Relaxed crystal structures

Ti5NbC6 (C2/m), relaxed in r2SCAN:
{"group": "C2/m", "cell": {"a": 5.335, "b": 9.239, "c": 5.334, "beta": 109.47}, "sites": [["Ti", "2a", 0, 0, 0], ["Ti", "4g", 0, 0.3326, 0], ["Ti", "4h", 0, 0.1665, 0.5], ["Nb", "2d", 0, 0.5, 0.5], ["C", "4i", 0.2479, 0, 0.7513], ["C", "8j", 0.2481, 0.1679, 0.2481]]}

K2C6F (P-3m1), relaxed in r2SCAN:
{"group": "P-3m1", "cell": {"a": 4.29, "c": 7.994}, "sites": [["K", "2d", "1/3", "2/3", 0.3284], ["F", "1b", 0, 0, 0.5], ["C", "6g", 0.3333, 0, 0]]}

K2C8Br (R-3m), relaxed in r2SCAN:
{"group": "R-3m", "cell": {"a": 4.952, "c": 26.686}, "sites": [["K", "6c", 0, 0, 0.0996], ["Br", "3b", 0, 0, 0.5], ["C", "6c", 0, 0, 0.3331], ["C", "18h", 0.1669, 0.8331, -0.0001]]}

Rb3C6F2 (P-3m1), relaxed in r2SCAN:
{"group": "P-3m1", "cell": {"a": 4.287, "c": 11.608}, "sites": [["Rb", "2d", "1/3", "2/3", 0.2419], ["Rb", "1b", 0, 0, 0.5], ["F", "2d", "1/3", "2/3", 0.6309], ["C", "6g", 0.3334, 0, 0]]}

Rb3C6F2 (P-3m1), relaxed in r2SCAN:
{"group": "P-3m1", "cell": {"a": 4.287, "c": 23.145}, "sites": [["Rb", "1a", 0, 0, 0], ["Rb", "2d", "1/3", "2/3", 0.2433], ["Rb", "2d", "1/3", "2/3", 0.6275], ["Rb", "1b", 0, 0, 0.5], ["F", "2c", 0, 0, 0.3066], ["F", "2d", "1/3", "2/3", 0.4358], ["C", "12j", 0.3333, 0, 0.1222]]}

Rb3C6F2 (R-3m), relaxed in r2SCAN:
{"group": "R-3m", "cell": {"a": 4.29, "c": 34.724}, "sites": [["Rb", "6c", 0, 0, 0.0804], ["Rb", "3b", 0, 0, 0.5], ["F", "6c", 0, 0, 0.2103], ["C", "18f", 0.3333, 0, 0]]}
